Computed properties of SrRhO6Br (P312)

SrRhO6Br was built from SrRhO6I (P312; itself a constructed crystal) by replacing I by Br.

We optimised the atoms and lattice with plane-wave HSE06 in VASP, keeping the symmetry. For comparison we relaxed it with r2SCAN (VASP) and the machine-learned potential SevenNet-0+D3(BJ).

Computing times, on virtual CPUs of a shared Intel Xeon server
Method | k-points | One run
HSE06 (VASP) | 3×3×3 | 3.7 min on 12 CPUs
r2SCAN (VASP) | 6×6×5 | 2.8 min on 1 CPU
M11-L (VASP) | 6×6×5 | 12 min on 2 CPUs
TPSS (VASP) | 6×6×5 | 4.1 min on 1 CPU
CAM-B3LYP (VASP) | 3×3×3 | 5.3 min on 4 CPUs
SevenNet-0+D3(BJ) | n/a | under 1 s on 1 CPU
One run is the wall time to compute the 9-atom cell from scratch, at fixed geometry with those k-points, plus any analysis of its bands, orbitals and charges, which differs between methods. Semilocal runs correct the energies, forces and stresses of HSE06 (VASP) for a coarse k-mesh, and a single run's time leaves them out.

The formation energy's elemental references include the Br2 molecule. The HSE06 k-mesh is coarse, which can put its gap about 0.05 eV off.

Property | HSE06 | r2SCAN | SevenNet-0+D3(BJ)
Band gap (eV) | 2.65 | 0.93 | n/a
Formation energy (eV/atom) | −0.827 | −0.958 | −0.902
Volume per atom (Å³) | 13.16 | 13.45 | 14.07
Bulk modulus (GPa) | n/a | n/a | 80

In HSE06 the gap is indirect. In VASP, PBEsol gives a formation energy of −0.991 eV/atom (while in GPAW it gives −0.894 eV/atom). CAM-B3LYP typically makes a semiconductor's gap 2.5 eV too wide. The hybrid CAM-B3LYP in the program VASP disagrees on the band gap, giving 5.76 eV.

At 0 K, SevenNet-0+D3(BJ) finds no imaginary vibration in a supercell of 72 atoms.

The crystal is trigonal (P312). Its primitive cell in JSON:
{"lattice_angstrom": [[5.0404, 0.0, 0.0], [-2.5202, 4.3651, 0.0], [0.0, 0.0, 5.3835]], "species": ["O", "O", "O", "O", "O", "O", "Sr", "Rh", "Br"], "fractional": [[0.3836, 0.028, 0.6903], [0.972, 0.3557, 0.6903], [0.6443, 0.6164, 0.6903], [0.972, 0.6164, 0.3097], [0.6443, 0.028, 0.3097], [0.3836, 0.3557, 0.3097], [0.0, 0.0, 0.0], [0.3333, 0.6667, 0.5], [0.6667, 0.3333, 0.5]]}